Relaxed point defects in Ca2SrO3 (Fddd)

Each is one defect in a periodic cell, named by the atoms that it adds and removes. Nearby atoms may have rearranged, and its site needn't be the most stable one. Unless it was free, the lattice is the bulk crystal's, which may come from another functional.

One interstitial Ru atom (Ca24O36RuSr12, charge +2, atomic moments summing to 1.9 μB), loosely relaxed in r2SCAN:
73
Lattice="0 -9.8386 0 0 -4.9193 10.4436 -10.4472 -4.9193 0" pbc="T T T"
Ca -6.238 -8.351 0.617
O -6.356 -10.948 0.768
Sr -9.608 -8.601 0.836
Ca -2.558 -3.789 0.806
Ca -9.623 -13.541 0.851
O -2.454 -11.178 0.873
O -9.664 -11.131 0.913
Sr -2.636 -8.646 0.858
O -9.558 -6.093 0.932
O -6.089 -6.13 0.906
O -2.687 -6.142 0.919
Sr -6.103 -3.657 0.868
Ru -5.662 -10.223 2.451
O -7.937 -13.474 2.61
Ca -8.216 -11.16 2.574
Ca -0.705 -11.054 2.593
O -7.681 -8.684 2.601
O -0.827 -8.639 2.613
Ca -0.978 -6.18 2.634
Ca -7.814 -6.095 2.634
Ca -4.377 -6.138 2.595
O -4.238 -3.818 2.618
O -0.966 -3.686 2.62
Ca -3.665 -11.548 2.683
O -4.521 -8.596 2.69
O -9.495 -15.93 4.293
Sr -6.091 -13.497 4.344
O -9.68 -11.127 4.305
O -6.001 -10.876 4.31
O -6.145 -6.142 4.311
O -2.604 -6.135 4.313
Ca -9.611 -13.54 4.36
O -2.507 -11.163 4.422
Sr -9.593 -8.599 4.373
Sr -2.613 -8.635 4.403
Ca -2.533 -3.803 4.449
Ca -6.169 -8.429 4.531
Ca -7.854 -15.934 6.132
O -7.875 -13.547 6.114
O -4.316 -13.442 6.13
Sr -0.837 -11.072 6.131
Sr -7.859 -11.045 6.09
O -0.846 -8.549 6.15
Ca -0.877 -6.167 6.139
Sr -4.355 -6.121 6.117
Ca -4.32 -11.045 6.166
O -4.415 -8.64 6.164
O -7.824 -8.513 6.171
O -0.902 -3.774 6.166
O -9.508 -15.968 7.833
O -6.173 -15.955 7.84
Ca -9.591 -13.499 7.803
Ca -6.109 -13.501 7.798
Ca -2.621 -13.524 7.828
O -2.705 -11.058 7.844
O -9.653 -11.048 7.807
O -6.035 -11.043 7.816
Ca -6.1 -8.571 7.845
O -2.561 -6.138 7.848
Ca -9.601 -8.596 7.853
Ca -2.618 -8.591 7.855
Ca -7.903 -15.966 9.479
O -0.864 -13.6 9.531
O -7.847 -13.525 9.465
O -4.446 -13.445 9.532
Sr -7.884 -10.985 9.524
Ca -4.361 -11.034 9.534
O -4.319 -8.643 9.544
O -0.907 -8.568 9.505
O -7.893 -8.51 9.531
Ca -0.87 -6.158 9.528
Sr -4.35 -15.971 9.587
Sr -0.898 -11.091 9.557

One interstitial Ru atom (Ca24O36RuSr12, charge +4), relaxed in r2SCAN:
73
Lattice="0 -9.8386 0 0 -4.9193 10.4436 -10.4472 -4.9193 0" pbc="T T T"
Ca -6.186 -8.313 0.518
Ca -9.633 -13.556 0.839
Sr -9.612 -8.619 0.819
Sr -2.583 -8.627 0.815
Ca -2.543 -3.794 0.786
Sr -6.099 -3.69 0.85
O -2.49 -11.166 0.873
O -9.633 -11.136 0.892
O -6.092 -6.13 0.915
O -2.695 -6.138 0.919
O -6.207 -10.885 0.995
O -9.529 -6.122 0.952
O -7.918 -13.509 2.612
Ca -3.726 -11.538 2.615
Ca -8.268 -11.272 2.591
Ca -0.713 -11.056 2.588
Ru -5.728 -10.067 2.604
O -7.402 -8.964 2.626
O -4.573 -8.616 2.595
O -0.831 -8.635 2.608
Ca -0.989 -6.169 2.627
Ca -4.368 -6.085 2.585
Ca -7.824 -5.999 2.63
O -4.263 -3.78 2.609
O -0.944 -3.687 2.612
O -6.109 -10.89 4.225
O -9.487 -15.962 4.28
O -9.69 -11.142 4.311
O -6.15 -6.134 4.308
O -2.638 -6.136 4.29
Ca -9.633 -13.556 4.378
Sr -6.099 -13.532 4.372
O -2.576 -11.156 4.361
Sr -9.615 -8.625 4.392
Sr -2.593 -8.625 4.404
Ca -2.541 -3.794 4.432
Ca -6.198 -8.319 4.697
O -7.881 -13.544 6.113
O -4.321 -13.43 6.122
Sr -7.906 -11.053 6.132
Sr -0.85 -11.076 6.109
O -4.435 -8.647 6.136
O -0.861 -8.557 6.137
Ca -0.885 -6.168 6.134
Sr -4.337 -6.098 6.128
O -0.896 -3.768 6.137
Ca -7.886 -15.91 6.162
Ca -4.299 -11.052 6.189
O -7.843 -8.511 6.189
O -9.518 -15.962 7.836
Ca -9.604 -13.506 7.804
Ca -6.108 -13.499 7.782
Ca -2.611 -13.518 7.812
O -9.667 -11.052 7.813
O -2.695 -11.053 7.827
O -6.032 -11.048 7.803
O -2.557 -6.138 7.846
O -6.178 -15.964 7.865
Ca -9.604 -8.591 7.855
Ca -6.105 -8.579 7.88
Ca -2.61 -8.594 7.85
Ca -7.918 -15.963 9.474
Sr -4.318 -15.972 9.537
O -0.853 -13.606 9.525
O -7.836 -13.541 9.479
O -4.428 -13.449 9.523
Sr -0.895 -11.088 9.546
Sr -7.893 -10.98 9.517
Ca -4.338 -11.023 9.512
O -4.319 -8.636 9.542
O -0.89 -8.565 9.522
Ca -0.872 -6.162 9.52
O -7.878 -8.489 9.553

One interstitial Ru atom (Ca24O36RuSr12, atomic moments summing to 1.7 μB), loosely relaxed in r2SCAN:
73
Lattice="0 -9.8386 0 0 -4.9193 10.4436 -10.4472 -4.9193 0" pbc="T T T"
O -6.398 -10.924 0.731
Ca -2.547 -3.849 0.74
O -2.335 -11.195 0.776
Sr -9.627 -8.572 0.843
Ca -6.238 -8.476 0.814
Ca -9.6 -13.492 0.867
O -9.657 -11.095 0.926
Sr -2.688 -8.679 0.889
O -2.649 -6.158 0.897
O -6.087 -6.129 0.904
O -9.558 -6.038 0.911
Sr -6.092 -3.6 0.903
Ru -5.392 -10.434 2.474
O -7.951 -13.456 2.61
Ca -3.407 -11.76 2.607
Ca -8.037 -11.04 2.572
Ca -0.652 -11.002 2.574
O -0.836 -8.631 2.614
O -7.918 -8.451 2.609
Ca -4.382 -6.169 2.586
Ca -0.936 -6.18 2.637
Ca -7.819 -6.082 2.635
O -4.228 -3.935 2.625
O -1.035 -3.646 2.623
O -4.521 -8.454 2.657
O -9.528 -15.877 4.312
Sr -6.079 -13.435 4.312
O -9.675 -11.095 4.305
O -6.168 -6.135 4.328
Ca -9.594 -13.492 4.351
O -6.153 -10.899 4.421
Sr -2.674 -8.66 4.363
Sr -9.621 -8.57 4.369
Ca -6.205 -8.504 4.366
O -2.564 -6.145 4.35
O -2.523 -11.159 4.48
Ca -2.551 -3.842 4.492
Ca -7.841 -15.936 6.105
O -7.881 -13.551 6.127
O -4.326 -13.456 6.137
Sr -0.846 -11.054 6.143
Sr -7.871 -11.036 6.107
Ca -4.36 -11.043 6.118
O -0.858 -8.541 6.143
Ca -0.89 -6.179 6.133
Sr -4.39 -6.145 6.102
O -4.422 -8.645 6.162
O -7.846 -8.504 6.163
O -0.922 -3.77 6.187
O -9.509 -15.972 7.828
O -6.175 -15.96 7.836
Ca -9.59 -13.507 7.8
Ca -6.117 -13.503 7.838
Ca -2.645 -13.524 7.838
O -9.659 -11.053 7.821
O -2.717 -11.055 7.846
O -6.036 -11.041 7.832
Ca -6.115 -8.575 7.822
Ca -2.642 -8.592 7.838
O -2.581 -6.136 7.841
Ca -9.59 -8.597 7.852
Ca -7.89 -15.956 9.493
O -0.863 -13.592 9.519
O -7.868 -13.525 9.476
O -4.434 -13.45 9.521
Ca -4.387 -11.064 9.543
O -4.319 -8.652 9.546
O -0.916 -8.594 9.469
O -7.897 -8.516 9.522
Ca -0.861 -6.143 9.5
Sr -4.379 -15.966 9.641
Sr -0.892 -11.117 9.552
Sr -7.844 -11.009 9.565

One interstitial Ru atom (Ca24O36RuSr12, charge -2), relaxed in r2SCAN:
73
Lattice="0 -9.8386 0 0 -4.9193 10.4436 -10.4472 -4.9193 0" pbc="T T T"
O -6.49 -10.903 0.601
Ca -9.645 -13.539 0.837
O -2.325 -11.178 0.782
Sr -9.58 -8.596 0.821
Ca -2.549 -3.793 0.799
O -9.739 -11.128 0.861
Sr -2.712 -8.657 0.899
O -9.595 -6.071 0.878
O -6.076 -6.13 0.927
O -2.638 -6.124 0.878
Sr -6.122 -3.528 0.949
Ca -6.138 -8.604 0.953
Ca -8.182 -11.155 2.493
O -8.081 -13.571 2.586
Ca -3.535 -11.564 2.609
Ca -0.676 -11.044 2.575
Ru -5.715 -10.809 2.552
O -0.851 -8.641 2.611
O -7.916 -8.417 2.597
Ca -0.967 -6.169 2.627
Ca -7.814 -6.092 2.627
Ca -4.388 -6.105 2.584
O -4.073 -3.895 2.643
O -0.941 -3.682 2.614
O -4.37 -8.303 2.672
O -9.54 -15.907 4.322
Ca -9.61 -13.526 4.347
Sr -6.065 -13.364 4.259
O -9.682 -11.123 4.323
Ca -6.091 -8.593 4.283
O -6.161 -6.124 4.306
Sr -9.571 -8.592 4.365
Sr -2.671 -8.633 4.37
O -2.521 -6.108 4.382
Ca -2.533 -3.79 4.44
O -2.476 -11.139 4.468
O -6.026 -10.893 4.657
Ca -7.814 -15.943 6.06
O -7.893 -13.551 6.11
O -4.298 -13.449 6.14
Sr -0.842 -11.054 6.143
Sr -7.848 -11.035 6.12
Ca -4.333 -11.035 6.144
Ca -0.885 -6.164 6.129
Sr -4.391 -6.122 6.082
O -4.376 -8.615 6.204
O -7.837 -8.504 6.172
O -0.851 -8.534 6.159
O -0.902 -3.759 6.183
O -9.519 -15.969 7.792
O -6.179 -15.956 7.796
Ca -9.582 -13.498 7.789
Ca -6.108 -13.502 7.843
Ca -2.646 -13.535 7.839
O -9.655 -11.047 7.83
Ca -9.585 -8.606 7.842
Ca -6.105 -8.573 7.821
O -2.575 -6.13 7.838
O -6.027 -11.037 7.874
O -2.714 -11.049 7.861
Ca -2.645 -8.568 7.86
Ca -7.909 -15.955 9.433
O -7.876 -13.514 9.429
O -0.868 -13.589 9.498
O -4.412 -13.438 9.501
Sr -0.917 -11.098 9.531
O -0.907 -8.575 9.471
O -7.925 -8.527 9.501
Ca -0.865 -6.146 9.504
Sr -7.811 -11.025 9.601
Ca -4.396 -11.044 9.582
O -4.317 -8.636 9.555
Sr -4.424 -15.95 9.7

One interstitial Ru atom (Ca24O36RuSr12, charge -1, atomic moments summing to 0.9 μB), relaxed in r2SCAN:
73
Lattice="0 -9.8386 0 0 -4.9193 10.4436 -10.4472 -4.9193 0" pbc="T T T"
O -6.442 -10.953 0.612
O -2.3 -11.221 0.793
Sr -9.614 -8.584 0.838
Ca -6.209 -8.51 0.842
Ca -2.545 -3.84 0.777
Ca -9.619 -13.508 0.866
O -9.678 -11.109 0.917
Sr -2.745 -8.708 0.918
O -2.651 -6.169 0.901
O -6.08 -6.134 0.914
O -9.561 -6.049 0.908
Sr -6.093 -3.58 0.916
Ru -5.496 -10.545 2.366
O -7.991 -13.484 2.607
Ca -3.488 -11.692 2.603
Ca -8.057 -11.056 2.556
Ca -0.669 -11.024 2.576
O -0.848 -8.639 2.616
O -7.927 -8.436 2.612
Ca -4.389 -6.165 2.597
Ca -0.94 -6.187 2.637
Ca -7.816 -6.08 2.637
O -4.16 -3.944 2.635
O -0.989 -3.677 2.625
O -4.503 -8.425 2.733
O -9.533 -15.887 4.316
Sr -6.064 -13.369 4.268
O -9.668 -11.108 4.315
Ca -6.168 -8.539 4.341
O -6.169 -6.111 4.324
Ca -9.596 -13.503 4.351
Sr -2.679 -8.66 4.375
Sr -9.604 -8.58 4.374
O -2.542 -6.141 4.366
O -2.507 -11.158 4.467
O -6.085 -10.849 4.52
Ca -2.542 -3.83 4.463
Ca -7.829 -15.926 6.078
O -7.88 -13.539 6.118
O -4.319 -13.442 6.128
Sr -0.85 -11.052 6.141
Sr -7.855 -11.026 6.111
Ca -4.357 -11.023 6.123
Ca -0.887 -6.174 6.134
Sr -4.39 -6.125 6.093
O -4.395 -8.62 6.201
O -7.848 -8.493 6.175
O -0.851 -8.536 6.154
O -0.918 -3.766 6.186
O -9.525 -15.972 7.81
O -6.18 -15.954 7.809
Ca -9.587 -13.504 7.798
Ca -6.113 -13.502 7.83
Ca -2.648 -13.525 7.84
O -9.656 -11.052 7.827
O -6.032 -11.036 7.85
Ca -9.593 -8.603 7.849
Ca -6.11 -8.568 7.824
O -2.571 -6.131 7.84
O -2.711 -11.051 7.854
Ca -2.641 -8.583 7.854
Ca -7.909 -15.961 9.449
O -0.871 -13.595 9.52
O -7.87 -13.519 9.46
O -4.424 -13.433 9.494
O -0.909 -8.595 9.474
O -7.912 -8.524 9.513
Ca -0.861 -6.142 9.508
Ca -4.386 -11.056 9.556
Sr -0.907 -11.12 9.559
Sr -7.833 -11.012 9.578
O -4.314 -8.65 9.556
Sr -4.39 -15.957 9.665

One interstitial Ru atom (Ca24O36RuSr12, charge +1, atomic moments summing to 2.7 μB), loosely relaxed in r2SCAN:
73
Lattice="0 -9.8386 0 0 -4.9193 10.4436 -10.4472 -4.9193 0" pbc="T T T"
O -6.254 -10.856 0.735
Ca -2.544 -3.839 0.723
Ca -9.609 -13.499 0.841
O -2.391 -11.152 0.778
Sr -9.619 -8.55 0.836
Ca -6.19 -8.43 0.794
O -9.665 -11.085 0.893
Sr -2.666 -8.65 0.86
O -6.076 -6.116 0.905
O -2.648 -6.145 0.896
O -9.56 -6.032 0.905
Sr -6.083 -3.616 0.899
O -7.963 -13.441 2.605
Ca -3.386 -11.744 2.616
Ca -8.222 -11.089 2.562
Ca -0.64 -10.974 2.576
Ru -5.621 -10.579 2.581
O -4.553 -8.554 2.602
O -0.836 -8.606 2.606
O -7.877 -8.472 2.604
Ca -4.373 -6.17 2.58
Ca -0.981 -6.165 2.628
Ca -7.817 -6.076 2.629
O -4.202 -3.92 2.618
O -1.047 -3.594 2.616
O -9.514 -15.869 4.304
Sr -6.07 -13.46 4.318
O -9.688 -11.085 4.306
O -6.145 -6.128 4.313
O -2.575 -6.144 4.333
Ca -9.607 -13.497 4.362
Sr -2.675 -8.654 4.361
Sr -9.613 -8.55 4.365
Ca -6.186 -8.445 4.402
O -2.519 -11.143 4.469
O -5.984 -10.882 4.492
Ca -2.543 -3.838 4.503
Ca -7.834 -15.916 6.111
O -7.868 -13.53 6.114
O -4.311 -13.443 6.14
Sr -7.856 -11.021 6.107
Sr -0.83 -11.043 6.138
O -7.825 -8.494 6.148
O -0.849 -8.533 6.138
Ca -0.877 -6.168 6.133
Sr -4.371 -6.123 6.101
Ca -4.314 -11.034 6.16
O -4.409 -8.617 6.166
O -0.905 -3.756 6.182
O -9.484 -15.955 7.828
O -6.167 -15.946 7.832
Ca -9.575 -13.492 7.8
Ca -6.105 -13.483 7.832
Ca -2.62 -13.508 7.835
O -9.638 -11.041 7.814
O -6.028 -11.027 7.832
Ca -9.576 -8.585 7.846
Ca -6.101 -8.565 7.823
Ca -2.62 -8.579 7.826
O -2.556 -6.12 7.827
O -2.695 -11.039 7.851
Ca -7.867 -15.933 9.482
O -0.846 -13.58 9.512
O -7.839 -13.515 9.493
O -4.423 -13.429 9.515
Sr -0.881 -11.093 9.535
Ca -4.371 -11.042 9.535
O -4.311 -8.633 9.542
O -0.904 -8.565 9.469
O -7.878 -8.487 9.534
Ca -0.854 -6.129 9.499
Sr -4.336 -15.953 9.572
Sr -7.839 -10.991 9.554

One interstitial Ru atom (Ca24O36RuSr12, charge +3, atomic moments summing to 0.9 μB), relaxed in r2SCAN:
73
Lattice="0 -9.8386 0 0 -4.9193 10.4436 -10.4472 -4.9193 0" pbc="T T T"
Ca -6.235 -8.347 0.619
O -2.443 -11.164 0.823
Sr -9.609 -8.601 0.846
Sr -2.601 -8.641 0.824
Ca -2.542 -3.819 0.755
Ca -9.614 -13.532 0.854
O -9.635 -11.123 0.905
O -9.538 -6.094 0.938
O -6.088 -6.128 0.906
O -2.68 -6.147 0.914
Sr -6.101 -3.679 0.864
O -6.226 -10.894 0.96
O -7.926 -13.482 2.612
Ca -3.57 -11.646 2.618
Ca -8.207 -11.165 2.593
Ca -0.683 -11.026 2.584
Ru -5.595 -10.165 2.586
O -7.628 -8.757 2.617
O -4.556 -8.595 2.594
O -0.837 -8.632 2.609
Ca -0.977 -6.174 2.631
Ca -7.82 -6.054 2.63
Ca -4.368 -6.117 2.583
O -4.278 -3.841 2.61
O -1.004 -3.65 2.616
O -6.12 -10.911 4.229
O -9.497 -15.932 4.29
O -9.689 -11.126 4.307
O -6.152 -6.137 4.316
O -2.622 -6.145 4.303
Ca -9.617 -13.534 4.364
Sr -6.099 -13.524 4.357
O -2.558 -11.152 4.426
Sr -9.613 -8.602 4.368
Sr -2.612 -8.64 4.397
Ca -2.542 -3.82 4.468
Ca -6.242 -8.362 4.586
O -7.88 -13.544 6.119
O -4.325 -13.44 6.131
Sr -0.839 -11.072 6.124
Sr -7.893 -11.049 6.117
O -4.452 -8.65 6.121
O -0.862 -8.553 6.139
Ca -0.884 -6.172 6.133
Sr -4.359 -6.119 6.122
Ca -7.871 -15.914 6.156
Ca -4.305 -11.053 6.173
O -7.848 -8.51 6.179
O -0.905 -3.771 6.157
O -9.504 -15.964 7.844
Ca -9.599 -13.507 7.806
Ca -6.109 -13.499 7.807
Ca -2.619 -13.525 7.821
O -9.657 -11.052 7.807
O -2.701 -11.057 7.835
O -6.036 -11.047 7.802
Ca -2.617 -8.599 7.843
O -2.565 -6.141 7.841
O -6.177 -15.962 7.869
Ca -9.6 -8.594 7.853
Ca -6.107 -8.58 7.854
Ca -7.904 -15.959 9.491
O -0.853 -13.6 9.521
O -7.846 -13.537 9.484
O -4.446 -13.448 9.54
Sr -0.886 -11.093 9.547
Sr -7.881 -10.983 9.524
Ca -4.357 -11.037 9.52
O -4.32 -8.639 9.537
O -0.899 -8.572 9.502
O -7.879 -8.49 9.547
Ca -0.865 -6.157 9.512
Sr -4.327 -15.968 9.559
